Relaxed structures from a DFT study of the fcc Rh(111) / 12.4 Si atoms per nm² / fcc Rh(111) junction

They can include metastable forms and reference structures, such as a clean host or a free molecule. Learned potentials proposed many of the starting structures, and made any amorphous part.

The stack (Rh93Si7), relaxed in r2SCAN under constraints:
100
Lattice="8.0623 0 0 -4.0312 6.9822 0 0 0 36" pbc="T T F"
Rh 0 1.552 6.5
Rh 2.687 1.552 6.5
Rh 5.375 1.552 6.5
Rh -1.344 3.879 6.5
Rh 1.344 3.879 6.5
Rh 4.031 3.879 6.5
Rh -2.687 6.206 6.5
Rh 0 6.206 6.5
Rh 2.687 6.206 6.5
Rh 1.344 0.776 8.694
Rh 4.031 0.776 8.694
Rh 6.719 0.776 8.694
Rh 0 3.103 8.694
Rh 2.687 3.103 8.694
Rh 5.375 3.103 8.694
Rh -1.344 5.431 8.694
Rh 1.344 5.431 8.694
Rh 4.031 5.431 8.694
Rh 1.344 2.342 10.837
Rh 0.012 4.648 10.837
Rh 2.677 4.648 10.845
Rh 5.375 0.005 10.871
Rh 8.061 0 10.856
Rh -1.344 2.326 10.877
Rh 4.036 2.324 10.87
Rh 5.374 4.653 10.857
Rh -1.347 6.981 10.861
Rh 0.015 1.582 13.049
Rh 2.672 1.577 13.036
Rh -1.309 3.877 13.05
Rh 4.005 3.875 13.048
Rh 0.012 6.179 13.036
Rh 2.671 6.184 13.047
Rh -2.693 6.203 13.078
Rh 1.351 3.882 13.196
Rh 5.386 1.556 13.335
Si 3.753 0.614 14.926
Si 7.049 0.605 14.966
Si 5.394 3.475 14.967
Rh 1.367 0.756 15.316
Rh 3.992 5.408 15.291
Rh -1.35 5.464 15.322
Rh 2.959 2.913 15.41
Rh -0.236 2.967 15.425
Rh 1.315 5.754 15.411
Rh 5.387 1.559 16.404
Rh 7.71 0.109 17.414
Rh 5.294 4.299 17.416
Rh 1.392 2.175 17.503
Rh 2.616 4.612 17.502
Rh -0.104 4.765 17.504
Si -1.972 6.623 17.5
Si -0.989 2.531 17.813
Si 3.687 2.472 17.843
Si 1.296 6.611 17.842
Rh 5.305 1.511 19.411
Rh 1.266 3.833 19.716
Rh -2.791 6.148 19.664
Rh -0.107 6.186 19.75
Rh -0.051 1.502 19.761
Rh 2.615 1.472 19.754
Rh 3.954 3.85 19.777
Rh -1.411 3.858 19.761
Rh 2.624 6.155 19.775
Rh 3.963 0.736 21.924
Rh 6.628 0.734 21.922
Rh 2.607 3.049 21.939
Rh 5.294 3.045 21.921
Rh -0.078 3.057 21.937
Rh 1.258 5.386 21.938
Rh 1.264 0.703 21.961
Rh -1.445 5.396 21.959
Rh 3.947 5.381 21.998
Rh 1.257 2.277 24.145
Rh 3.949 2.282 24.144
Rh 6.636 2.281 24.14
Rh -0.088 4.606 24.144
Rh 2.593 4.601 24.139
Rh 5.291 4.6 24.149
Rh -1.419 6.94 24.14
Rh 1.262 6.935 24.144
Rh 3.941 6.939 24.149
Rh -0.084 1.503 26.311
Rh 2.604 1.503 26.311
Rh 5.291 1.503 26.311
Rh -1.428 3.83 26.311
Rh 1.26 3.83 26.311
Rh 3.947 3.83 26.311
Rh -2.771 6.157 26.311
Rh -0.084 6.157 26.311
Rh 2.604 6.157 26.311
Rh 1.26 0.727 28.506
Rh 3.947 0.727 28.506
Rh 6.635 0.727 28.506
Rh -0.084 3.054 28.506
Rh 2.604 3.054 28.506
Rh 5.291 3.054 28.506
Rh -1.428 5.382 28.506
Rh 1.26 5.382 28.506
Rh 3.947 5.382 28.506

The stack (Rh93Si7), relaxed in r2SCAN under constraints:
100
Lattice="8.0623 0 0 -4.0312 6.9822 0 0 0 36" pbc="T T F"
Rh 0 1.552 6.5
Rh 2.687 1.552 6.5
Rh 5.375 1.552 6.5
Rh -1.344 3.879 6.5
Rh 1.344 3.879 6.5
Rh 4.031 3.879 6.5
Rh -2.687 6.206 6.5
Rh 0 6.206 6.5
Rh 2.687 6.206 6.5
Rh 1.344 0.776 8.694
Rh 4.031 0.776 8.694
Rh 6.719 0.776 8.694
Rh 0 3.103 8.694
Rh 2.687 3.103 8.694
Rh 5.375 3.103 8.694
Rh -1.344 5.431 8.694
Rh 1.344 5.431 8.694
Rh 4.031 5.431 8.694
Rh 1.344 2.331 10.805
Rh -1.326 6.971 10.825
Rh 4.013 6.971 10.825
Rh 4.04 2.333 10.858
Rh 6.71 2.333 10.858
Rh 5.375 4.649 10.856
Rh -0.002 4.659 10.877
Rh 2.689 4.659 10.877
Rh 1.344 6.973 10.888
Rh 0.038 1.534 13.012
Rh 2.649 1.534 13.012
Rh 1.344 3.892 13.031
Rh -2.687 6.276 13.017
Rh 5.375 1.549 13.122
Rh -1.345 3.883 13.123
Rh 4.032 3.883 13.123
Rh 0.01 6.205 13.159
Rh 2.677 6.205 13.159
Si -1.146 2.141 14.932
Si 3.833 2.141 14.932
Si -2.688 4.997 14.915
Si 1.344 5.202 15.05
Rh 1.344 2.411 15.273
Rh -0.01 0.023 15.427
Rh 2.698 0.023 15.427
Rh 5.375 0.482 15.684
Rh -0.676 4.276 15.79
Rh 3.363 4.276 15.79
Si 1.344 1.147 17.407
Rh -0.926 1.806 17.379
Rh 3.613 1.806 17.379
Rh -2.688 5.667 17.448
Rh 1.344 3.703 17.656
Rh 0.061 6.16 17.701
Rh 2.626 6.16 17.701
Si -1.093 4.005 18.088
Si 3.78 4.005 18.088
Rh 5.375 2.933 19.607
Rh 1.343 0.607 19.705
Rh 1.343 5.287 19.84
Rh 4.041 0.641 19.878
Rh 6.709 0.641 19.878
Rh 0.031 2.893 19.882
Rh 2.656 2.893 19.882
Rh -1.345 5.373 19.932
Rh 4.032 5.373 19.932
Rh 5.375 1.403 22.018
Rh -1.359 3.708 22.036
Rh 4.046 3.708 22.036
Rh 0.003 1.37 22.067
Rh 2.684 1.37 22.067
Rh 1.343 3.715 22.061
Rh -2.688 6.035 22.123
Rh 0.007 6.039 22.081
Rh 2.68 6.039 22.081
Rh 4.03 2.156 24.249
Rh 6.719 2.156 24.249
Rh 1.343 2.152 24.255
Rh -0.002 4.48 24.259
Rh 2.689 4.48 24.259
Rh 5.375 4.474 24.261
Rh -1.337 6.813 24.277
Rh 1.343 6.822 24.268
Rh 4.024 6.813 24.277
Rh 1.343 0.608 26.432
Rh 4.031 0.608 26.432
Rh 6.718 0.608 26.432
Rh 0 2.936 26.432
Rh 2.687 2.936 26.432
Rh 5.375 2.936 26.432
Rh -1.344 5.263 26.432
Rh 1.343 5.263 26.432
Rh 4.031 5.263 26.432
Rh 0 1.384 28.626
Rh 2.687 1.384 28.626
Rh 5.375 1.384 28.626
Rh -1.344 3.712 28.626
Rh 1.343 3.712 28.626
Rh 4.031 3.712 28.626
Rh -2.688 6.039 28.626
Rh 0 6.039 28.626
Rh 2.687 6.039 28.626

The stack (Rh92Si7), relaxed in r2SCAN under constraints:
99
Lattice="8.0623 0 0 -4.0312 6.9822 0 0 0 36" pbc="T T F"
Rh 0 1.552 6.5
Rh 2.687 1.552 6.5
Rh 5.375 1.552 6.5
Rh -1.344 3.879 6.5
Rh 1.344 3.879 6.5
Rh 4.031 3.879 6.5
Rh -2.687 6.206 6.5
Rh 0 6.206 6.5
Rh 2.687 6.206 6.5
Rh 1.344 0.776 8.694
Rh 4.031 0.776 8.694
Rh 6.719 0.776 8.694
Rh 0 3.103 8.694
Rh 2.687 3.103 8.694
Rh 5.375 3.103 8.694
Rh -1.344 5.431 8.694
Rh 1.344 5.431 8.694
Rh 4.031 5.431 8.694
Rh 1.351 2.332 10.845
Rh 2.686 0.007 10.869
Rh 4.024 2.342 10.851
Rh 6.718 2.327 10.868
Rh 0.004 4.649 10.869
Rh 2.697 4.64 10.852
Rh -2.681 4.658 10.883
Rh 1.339 6.979 10.853
Rh 4.029 6.98 10.865
Rh 5.357 1.548 13.043
Rh 2.677 6.19 13.037
Rh 0.004 1.554 13.068
Rh 2.702 1.59 13.066
Rh -1.332 3.881 13.076
Rh 1.386 3.876 13.071
Rh 4.073 3.898 13.132
Rh -2.679 6.215 13.078
Rh -0.011 6.196 13.061
Si 6.649 0.733 14.903
Rh 4.004 0.721 15.263
Rh 1.369 0.852 15.254
Rh 0.088 3.098 15.271
Rh 2.748 3.156 15.32
Rh -1.422 5.389 15.313
Rh 1.28 5.426 15.295
Rh 5.519 2.881 15.39
Rh 3.923 5.668 15.367
Rh 7.367 1.171 17.105
Si -1.242 3.817 17.259
Si -2.643 6.345 17.293
Si 4.928 1.535 17.395
Rh 4.287 4.057 17.405
Si 2.492 5.819 17.37
Rh 2.543 1.542 17.523
Rh -0.119 6.117 17.515
Rh 1.182 3.773 17.658
Rh 5.876 0.252 19.237
Rh -2.085 4.966 19.297
Rh 0.571 0.351 19.362
Rh -0.713 2.681 19.38
Rh 4.46 2.582 19.519
Rh 2.95 4.804 19.522
Rh 3.213 0.301 19.712
Si 1.855 2.518 19.692
Si 0.435 5.041 19.726
Rh 7.167 1.057 21.637
Rh 0.455 3.392 21.64
Rh 4.468 5.71 21.617
Rh 1.75 1.054 21.721
Rh 5.835 3.388 21.652
Rh -0.93 5.681 21.722
Rh 1.789 5.764 21.694
Rh 4.518 1.07 21.759
Rh 3.15 3.372 21.75
Rh 0.421 0.265 23.897
Rh 3.122 0.28 23.925
Rh 5.813 0.286 23.915
Rh -0.918 2.605 23.897
Rh 1.767 2.606 23.903
Rh 4.468 2.606 23.919
Rh -2.268 4.927 23.894
Rh 0.434 4.932 23.903
Rh 3.107 4.935 23.911
Rh 0.434 1.831 26.07
Rh 3.122 1.831 26.07
Rh 5.809 1.831 26.07
Rh -0.909 4.159 26.07
Rh 1.778 4.159 26.07
Rh 4.465 4.159 26.07
Rh -2.253 6.486 26.07
Rh 0.434 6.486 26.07
Rh 3.122 6.486 26.07
Rh 1.778 1.056 28.264
Rh 4.465 1.056 28.264
Rh 7.153 1.056 28.264
Rh 0.434 3.383 28.264
Rh 3.122 3.383 28.264
Rh 5.809 3.383 28.264
Rh -0.909 5.71 28.264
Rh 1.778 5.71 28.264
Rh 4.465 5.71 28.264

The stack (Rh93Si7), relaxed in r2SCAN under constraints:
100
Lattice="8.0623 0 0 -4.0312 6.9822 0 0 0 36" pbc="T T F"
Rh 0 1.552 6.5
Rh 2.687 1.552 6.5
Rh 5.375 1.552 6.5
Rh -1.344 3.879 6.5
Rh 1.344 3.879 6.5
Rh 4.031 3.879 6.5
Rh -2.687 6.206 6.5
Rh 0 6.206 6.5
Rh 2.687 6.206 6.5
Rh 1.344 0.776 8.694
Rh 4.031 0.776 8.694
Rh 6.719 0.776 8.694
Rh 0 3.103 8.694
Rh 2.687 3.103 8.694
Rh 5.375 3.103 8.694
Rh -1.344 5.431 8.694
Rh 1.344 5.431 8.694
Rh 4.031 5.431 8.694
Rh 1.344 2.342 10.836
Rh 0.012 4.648 10.837
Rh 2.677 4.648 10.845
Rh 5.374 0.005 10.871
Rh 8.061 0 10.856
Rh 4.036 2.323 10.871
Rh 6.718 2.326 10.877
Rh 5.373 4.653 10.857
Rh -1.347 6.981 10.861
Rh 0.016 1.583 13.048
Rh 2.671 1.577 13.037
Rh -1.309 3.877 13.049
Rh 4.005 3.875 13.048
Rh 0.013 6.179 13.036
Rh 2.671 6.184 13.047
Rh -2.693 6.204 13.078
Rh 1.351 3.882 13.195
Rh 5.386 1.556 13.334
Si 3.749 0.612 14.925
Si 7.052 0.603 14.965
Si 5.394 3.479 14.966
Rh 1.368 0.757 15.321
Rh 3.993 5.408 15.291
Rh -1.348 5.464 15.327
Rh 2.957 2.916 15.409
Rh -0.236 2.967 15.419
Rh 1.316 5.75 15.41
Rh 5.385 1.557 16.391
Rh 7.713 0.11 17.416
Rh 5.296 4.302 17.418
Rh 1.384 2.185 17.507
Rh 2.618 4.614 17.507
Rh -0.1 4.753 17.508
Si -1.969 6.625 17.503
Si -0.997 2.526 17.809
Si 3.685 2.472 17.835
Si 1.295 6.609 17.835
Rh 5.308 1.513 19.385
Rh 2.622 1.467 19.741
Rh 1.267 3.834 19.708
Rh -2.791 6.148 19.655
Rh -0.108 6.193 19.737
Rh -0.052 1.504 19.754
Rh 3.955 3.846 19.77
Rh -1.41 3.857 19.753
Rh 2.621 6.159 19.769
Rh 3.968 0.736 21.926
Rh 6.616 0.735 21.918
Rh 2.6 3.042 21.938
Rh 5.292 3.03 21.916
Rh -0.078 3.055 21.932
Rh 1.251 5.38 21.937
Rh 1.256 0.689 21.968
Rh -1.459 5.393 21.965
Rh 3.95 5.38 22.009
Rh -0.089 1.501 24.148
Rh 5.291 1.501 24.142
Rh -1.431 3.824 24.147
Rh 1.258 3.828 24.142
Rh 2.602 1.498 24.154
Rh 3.939 3.818 24.157
Rh -2.775 6.153 24.163
Rh -0.087 6.155 24.152
Rh 2.591 6.153 24.157
Rh 1.255 2.273 26.314
Rh 3.942 2.273 26.314
Rh 6.63 2.273 26.314
Rh -0.089 4.601 26.314
Rh 2.598 4.601 26.314
Rh 5.286 4.601 26.314
Rh -1.433 6.928 26.314
Rh 1.255 6.928 26.314
Rh 3.942 6.928 26.314
Rh 1.255 0.722 28.508
Rh 3.942 0.722 28.508
Rh 6.63 0.722 28.508
Rh -0.089 3.049 28.508
Rh 2.598 3.049 28.508
Rh 5.286 3.049 28.508
Rh -1.433 5.376 28.508
Rh 1.255 5.376 28.508
Rh 3.942 5.376 28.508

The stack (Rh91Si7), relaxed in r2SCAN under constraints:
98
Lattice="8.0623 0 0 -4.0312 6.9822 0 0 0 36" pbc="T T F"
Rh 0 1.552 6.5
Rh 2.687 1.552 6.5
Rh 5.375 1.552 6.5
Rh -1.344 3.879 6.5
Rh 1.344 3.879 6.5
Rh 4.031 3.879 6.5
Rh -2.687 6.206 6.5
Rh 0 6.206 6.5
Rh 2.687 6.206 6.5
Rh 1.344 0.776 8.694
Rh 4.031 0.776 8.694
Rh 6.719 0.776 8.694
Rh 0 3.103 8.694
Rh 2.687 3.103 8.694
Rh 5.375 3.103 8.694
Rh -1.344 5.431 8.694
Rh 1.344 5.431 8.694
Rh 4.031 5.431 8.694
Rh 1.352 2.332 10.845
Rh 2.685 0.007 10.869
Rh 4.023 2.342 10.851
Rh 6.716 2.326 10.865
Rh 0.004 4.649 10.87
Rh 2.696 4.639 10.853
Rh -2.682 4.657 10.886
Rh 1.337 6.978 10.851
Rh 4.029 6.98 10.865
Rh 5.357 1.548 13.035
Rh 2.674 6.19 13.035
Rh 0.005 1.557 13.064
Rh 2.704 1.591 13.069
Rh -1.331 3.882 13.077
Rh 1.386 3.876 13.077
Rh 4.071 3.901 13.141
Rh -2.676 6.217 13.074
Rh -0.01 6.199 13.062
Si 6.654 0.735 14.896
Rh 4.004 0.725 15.28
Rh 1.38 0.857 15.258
Rh 0.095 3.098 15.27
Rh 2.758 3.14 15.336
Rh -1.412 5.394 15.323
Rh 1.281 5.435 15.298
Rh 3.93 5.678 15.348
Rh 5.534 2.875 15.368
Rh 7.383 1.166 17.093
Si -1.22 3.848 17.24
Si 2.493 5.838 17.349
Si -2.606 6.356 17.278
Si 4.93 1.521 17.392
Rh 4.33 4.067 17.367
Rh 2.556 1.514 17.577
Rh 1.209 3.78 17.644
Rh -0.103 6.153 17.564
Rh 5.914 0.294 19.241
Rh 0.639 0.388 19.33
Rh -0.714 2.693 19.327
Rh -2.038 5.022 19.267
Rh 4.454 2.586 19.47
Rh 3.02 4.845 19.462
Si 1.927 2.52 19.643
Si 0.471 5.122 19.662
Rh 0.513 3.416 21.54
Rh 4.55 5.747 21.516
Rh 1.859 1.053 21.588
Rh 4.546 1.057 21.597
Rh 7.24 1.095 21.568
Rh 5.903 3.412 21.555
Rh -0.859 5.759 21.576
Rh 1.848 5.792 21.613
Rh 3.212 3.393 21.663
Rh 0.496 0.3 23.802
Rh 3.191 0.31 23.789
Rh 5.88 0.32 23.806
Rh -0.844 2.638 23.801
Rh 1.837 2.634 23.794
Rh 4.543 2.627 23.805
Rh -2.19 4.958 23.792
Rh 0.504 4.96 23.793
Rh 3.187 4.965 23.798
Rh 0.509 1.862 25.96
Rh 3.196 1.862 25.96
Rh 5.884 1.862 25.96
Rh -0.835 4.19 25.96
Rh 1.852 4.19 25.96
Rh 4.54 4.19 25.96
Rh -2.179 6.517 25.96
Rh 0.509 6.517 25.96
Rh 3.196 6.517 25.96
Rh 1.852 1.087 28.154
Rh 4.54 1.087 28.154
Rh 7.227 1.087 28.154
Rh 0.509 3.414 28.154
Rh 3.196 3.414 28.154
Rh 5.884 3.414 28.154
Rh -0.835 5.741 28.154
Rh 1.852 5.741 28.154
Rh 4.54 5.741 28.154

One of the parted halves (Rh51Si4), relaxed in r2SCAN with the first 18 atoms held:
55
Lattice="8.0623 0 0 -4.0312 6.9822 0 0 0 36" pbc="T T F"
Rh 0 1.552 6.5
Rh 2.687 1.552 6.5
Rh 5.375 1.552 6.5
Rh -1.344 3.879 6.5
Rh 1.344 3.879 6.5
Rh 4.031 3.879 6.5
Rh -2.687 6.206 6.5
Rh 0 6.206 6.5
Rh 2.687 6.206 6.5
Rh 1.344 0.776 8.694
Rh 4.031 0.776 8.694
Rh 6.719 0.776 8.694
Rh 0 3.103 8.694
Rh 2.687 3.103 8.694
Rh 5.375 3.103 8.694
Rh -1.344 5.431 8.694
Rh 1.344 5.431 8.694
Rh 4.031 5.431 8.694
Rh 0.002 0.002 10.869
Rh 2.687 0.002 10.869
Rh -1.333 2.325 10.86
Rh 1.344 2.326 10.865
Rh 4.022 2.325 10.86
Rh 0.002 4.65 10.856
Rh 2.686 4.65 10.855
Rh -2.687 4.671 10.869
Rh 1.344 6.967 10.862
Rh 5.376 1.544 12.998
Rh -1.359 3.875 13.043
Rh 4.048 3.875 13.043
Rh 0.002 1.55 13.092
Rh 2.687 1.55 13.093
Rh 1.345 3.88 13.078
Rh -2.687 6.22 13.112
Rh 0.002 6.202 13.066
Rh 2.687 6.202 13.066
Rh 4.033 0.762 15.23
Rh 6.718 0.762 15.23
Rh 5.376 3.07 15.239
Rh -0.008 3.109 15.264
Rh 2.698 3.108 15.264
Rh -1.376 5.429 15.263
Rh 1.345 5.403 15.286
Rh 4.066 5.429 15.264
Rh 1.345 0.779 15.507
Si 1.344 2.946 17.275
Si 5.375 4.234 17.322
Si -1.04 6.946 17.26
Si 3.728 6.946 17.261
Rh 1.344 6.95 17.434
Rh -1.26 2.227 17.452
Rh 3.949 2.226 17.452
Rh -0.26 4.743 17.517
Rh 2.949 4.743 17.517
Rh 1.344 1.014 18.409

One of the parted halves (Rh44Si), relaxed in r2SCAN with the first 18 atoms held:
45
Lattice="8.0623 0 0 -4.0312 6.9822 0 0 0 36" pbc="T T F"
Rh 0 1.552 6.5
Rh 2.687 1.552 6.5
Rh 5.375 1.552 6.5
Rh -1.344 3.879 6.5
Rh 1.344 3.879 6.5
Rh 4.031 3.879 6.5
Rh -2.687 6.206 6.5
Rh 0 6.206 6.5
Rh 2.687 6.206 6.5
Rh 1.344 0.776 8.694
Rh 4.031 0.776 8.694
Rh 6.719 0.776 8.694
Rh 0 3.103 8.694
Rh 2.687 3.103 8.694
Rh 5.375 3.103 8.694
Rh -1.344 5.431 8.694
Rh 1.344 5.431 8.694
Rh 4.031 5.431 8.694
Rh 5.376 0.005 10.88
Rh 1.345 2.33 10.877
Rh 4.043 2.335 10.857
Rh 6.708 2.335 10.857
Rh 5.376 4.642 10.857
Rh -0.004 4.651 10.88
Rh 2.693 4.651 10.88
Rh -1.34 6.98 10.878
Rh 4.029 6.98 10.878
Rh 0.01 1.548 13.065
Rh 2.681 1.547 13.066
Rh 5.376 1.564 13.076
Rh -1.35 3.876 13.077
Rh 1.345 3.886 13.072
Rh 4.041 3.877 13.077
Rh -2.686 6.218 13.064
Rh 0.007 6.207 13.071
Rh 2.684 6.206 13.071
Si 1.345 0.779 15.071
Rh 4.001 0.772 15.231
Rh 6.751 0.772 15.229
Rh 0.026 3.077 15.23
Rh 2.668 3.08 15.23
Rh 5.377 3.106 15.225
Rh 1.344 5.432 15.226
Rh -1.353 5.471 15.229
Rh 4.043 5.47 15.23

One of the parted halves (Rh45), relaxed in r2SCAN with the first 18 atoms held:
45
Lattice="8.0623 0 0 -4.0312 6.9822 0 0 0 36" pbc="T T F"
Rh 0 1.552 6.5
Rh 2.687 1.552 6.5
Rh 5.375 1.552 6.5
Rh -1.344 3.879 6.5
Rh 1.344 3.879 6.5
Rh 4.031 3.879 6.5
Rh -2.687 6.206 6.5
Rh 0 6.206 6.5
Rh 2.687 6.206 6.5
Rh 1.344 0.776 8.694
Rh 4.031 0.776 8.694
Rh 6.719 0.776 8.694
Rh 0 3.103 8.694
Rh 2.687 3.103 8.694
Rh 5.375 3.103 8.694
Rh -1.344 5.431 8.694
Rh 1.344 5.431 8.694
Rh 4.031 5.431 8.694
Rh 0 0.001 10.88
Rh 2.687 0.001 10.88
Rh 5.375 0.001 10.879
Rh -1.344 2.328 10.879
Rh 1.343 2.328 10.879
Rh 4.031 2.328 10.879
Rh -2.687 4.655 10.879
Rh -0.001 4.655 10.879
Rh 2.687 4.656 10.879
Rh 0 1.554 13.07
Rh 2.687 1.554 13.071
Rh 5.374 1.553 13.07
Rh -1.344 3.881 13.07
Rh 1.343 3.881 13.071
Rh 4.031 3.881 13.07
Rh -2.688 6.208 13.07
Rh -0.001 6.208 13.07
Rh 2.687 6.208 13.07
Rh 1.344 0.779 15.222
Rh 4.031 0.781 15.222
Rh 6.718 0.778 15.222
Rh -0.002 3.109 15.221
Rh 2.687 3.105 15.221
Rh 5.376 3.108 15.222
Rh -1.345 5.433 15.221
Rh 1.345 5.434 15.221
Rh 4.03 5.436 15.221

One of the parted halves (Rh49Si7), relaxed in r2SCAN with the first 18 atoms held:
56
Lattice="8.0623 0 0 -4.0312 6.9822 0 0 0 36" pbc="T T F"
Rh 1.344 0.777 26.507
Rh 4.031 0.777 26.507
Rh 6.718 0.777 26.507
Rh 0 3.105 26.507
Rh 2.687 3.105 26.507
Rh 5.375 3.105 26.507
Rh -1.344 5.432 26.507
Rh 1.344 5.432 26.507
Rh 4.031 5.432 26.507
Rh 0 1.553 28.701
Rh 2.687 1.553 28.701
Rh 5.375 1.553 28.701
Rh -1.344 3.881 28.701
Rh 1.344 3.881 28.701
Rh 4.031 3.881 28.701
Rh -2.688 6.208 28.701
Rh 0 6.208 28.701
Rh 2.687 6.208 28.701
Si 3.096 0.239 17.248
Si 7.673 0.238 17.243
Si 5.384 4.206 17.252
Rh -1.322 2.344 17.663
Rh 4.028 2.346 17.663
Rh 1.353 6.978 17.663
Rh 1.353 1.613 17.829
Si 1.353 3.883 17.764
Rh -0.611 5.024 17.829
Rh 3.316 5.023 17.828
Rh -2.681 6.207 19.068
Rh 3.806 0.649 19.767
Rh 6.956 0.65 19.768
Rh -0.008 3.099 19.848
Rh 2.709 3.1 19.848
Rh 5.382 3.363 19.772
Rh 1.351 5.456 19.849
Si 1.35 1.164 20.281
Si -1.002 5.24 20.28
Si 3.703 5.242 20.282
Rh -2.685 6.208 21.965
Rh 5.378 1.555 22.059
Rh 1.347 3.884 22.089
Rh -0.034 1.552 22.153
Rh 2.728 1.551 22.153
Rh -1.362 3.852 22.155
Rh 4.056 3.852 22.156
Rh 0.018 6.246 22.153
Rh 2.675 6.246 22.154
Rh 0.002 0.001 24.334
Rh 2.689 0.001 24.334
Rh 1.345 2.334 24.337
Rh -2.686 4.657 24.335
Rh 0.005 4.656 24.337
Rh 2.685 4.656 24.337
Rh 5.376 0.015 24.369
Rh 4.043 2.323 24.369
Rh 6.71 2.323 24.368

One of the parted halves (Rh51Si4), relaxed in r2SCAN with the first 18 atoms held:
55
Lattice="8.0623 0 0 -4.0312 6.9822 0 0 0 36" pbc="T T F"
Rh 0 1.552 6.5
Rh 2.687 1.552 6.5
Rh 5.375 1.552 6.5
Rh -1.344 3.879 6.5
Rh 1.344 3.879 6.5
Rh 4.031 3.879 6.5
Rh -2.687 6.206 6.5
Rh 0 6.206 6.5
Rh 2.687 6.206 6.5
Rh 1.344 0.776 8.694
Rh 4.031 0.776 8.694
Rh 6.719 0.776 8.694
Rh 0 3.103 8.694
Rh 2.687 3.103 8.694
Rh 5.375 3.103 8.694
Rh -1.344 5.431 8.694
Rh 1.344 5.431 8.694
Rh 4.031 5.431 8.694
Rh -1.332 2.334 10.862
Rh 1.346 2.33 10.856
Rh 4.027 2.336 10.86
Rh 0.004 4.655 10.855
Rh 2.688 4.654 10.865
Rh 5.37 4.654 10.869
Rh -1.36 6.973 10.869
Rh 1.35 6.973 10.861
Rh 4.029 6.98 10.869
Rh 2.698 1.541 13.043
Rh 5.381 1.556 12.998
Rh -0.006 6.223 13.041
Rh 0.002 1.553 13.067
Rh -1.34 3.88 13.067
Rh 1.341 3.878 13.076
Rh 4.03 3.881 13.093
Rh -2.701 6.198 13.11
Rh 2.69 6.205 13.091
Rh 4.057 0.789 15.239
Rh 6.727 0.779 15.229
Rh 5.384 3.105 15.228
Rh 1.361 0.743 15.267
Rh 0.021 3.113 15.286
Rh 2.682 3.09 15.263
Rh 1.33 5.433 15.262
Rh -1.362 5.456 15.263
Rh 4.025 5.426 15.505
Si 3.048 0.214 17.321
Si -0.121 0.282 17.258
Si 2.149 4.35 17.277
Si -2.505 4.411 17.259
Rh -1.32 2.343 17.433
Rh 1.393 2.064 17.516
Rh 4.074 2.452 17.451
Rh -0.211 4.839 17.517
Rh 1.471 6.96 17.451
Rh 3.825 5.313 18.408

One of the parted halves (Rh43Si3), relaxed in r2SCAN with the first 18 atoms held:
46
Lattice="8.0623 0 0 -4.0312 6.9822 0 0 0 36" pbc="T T F"
Rh 1.344 0.777 26.507
Rh 4.031 0.777 26.507
Rh 6.718 0.777 26.507
Rh 0 3.105 26.507
Rh 2.687 3.105 26.507
Rh 5.375 3.105 26.507
Rh -1.344 5.432 26.507
Rh 1.344 5.432 26.507
Rh 4.031 5.432 26.507
Rh 0 1.553 28.701
Rh 2.687 1.553 28.701
Rh 5.375 1.553 28.701
Rh -1.344 3.881 28.701
Rh 1.344 3.881 28.701
Rh 4.031 3.881 28.701
Rh -2.688 6.208 28.701
Rh 0 6.208 28.701
Rh 2.687 6.208 28.701
Rh -2.687 6.211 19.004
Rh 0.002 3.109 19.933
Rh 2.687 3.109 19.933
Rh 5.376 3.107 19.95
Rh 1.344 5.433 19.933
Rh 4.031 0.78 19.95
Rh 6.721 0.78 19.95
Si 1.344 1.151 20.148
Si -1.024 5.249 20.15
Si 3.712 5.25 20.149
Rh -2.687 6.21 21.909
Rh -0.006 1.546 22.145
Rh 2.694 1.546 22.145
Rh 5.375 1.555 22.13
Rh -1.355 3.883 22.148
Rh 1.344 3.883 22.131
Rh 4.043 3.883 22.147
Rh -0.004 6.22 22.146
Rh 2.693 6.22 22.146
Rh 0.002 0.001 24.317
Rh 2.686 0.001 24.317
Rh 1.344 2.331 24.33
Rh -2.687 4.659 24.318
Rh 0.001 4.656 24.332
Rh 2.687 4.656 24.332
Rh 5.375 0.019 24.365
Rh 4.045 2.322 24.364
Rh 6.705 2.322 24.364

One of the parted halves (Rh44Si), relaxed in r2SCAN with the first 18 atoms held:
45
Lattice="8.0623 0 0 -4.0312 6.9822 0 0 0 36" pbc="T T F"
Rh 0 1.552 6.5
Rh 2.687 1.552 6.5
Rh 5.375 1.552 6.5
Rh -1.344 3.879 6.5
Rh 1.344 3.879 6.5
Rh 4.031 3.879 6.5
Rh -2.687 6.206 6.5
Rh 0 6.206 6.5
Rh 2.687 6.206 6.5
Rh 1.344 0.776 8.694
Rh 4.031 0.776 8.694
Rh 6.719 0.776 8.694
Rh 0 3.103 8.694
Rh 2.687 3.103 8.694
Rh 5.375 3.103 8.694
Rh -1.344 5.431 8.694
Rh 1.344 5.431 8.694
Rh 4.031 5.431 8.694
Rh 2.688 0.003 10.877
Rh 5.386 0.007 10.857
Rh 8.052 0.007 10.857
Rh 1.34 2.324 10.88
Rh 4.036 2.324 10.88
Rh 6.719 2.314 10.857
Rh 0.003 4.653 10.878
Rh 2.688 4.66 10.88
Rh 5.372 4.652 10.878
Rh -0.008 1.549 13.077
Rh 5.384 1.548 13.077
Rh 2.689 1.559 13.072
Rh -1.343 3.891 13.064
Rh 1.349 3.879 13.071
Rh 4.026 3.88 13.071
Rh -2.678 6.202 13.066
Rh -0.008 6.203 13.065
Rh 2.689 6.218 13.076
Si -1.342 5.434 15.072
Rh 1.366 0.754 15.23
Rh 4.008 0.751 15.231
Rh 6.719 0.778 15.225
Rh -0.011 3.144 15.23
Rh 2.688 3.106 15.226
Rh 5.385 3.14 15.229
Rh 1.314 5.427 15.229
Rh 4.067 5.427 15.231
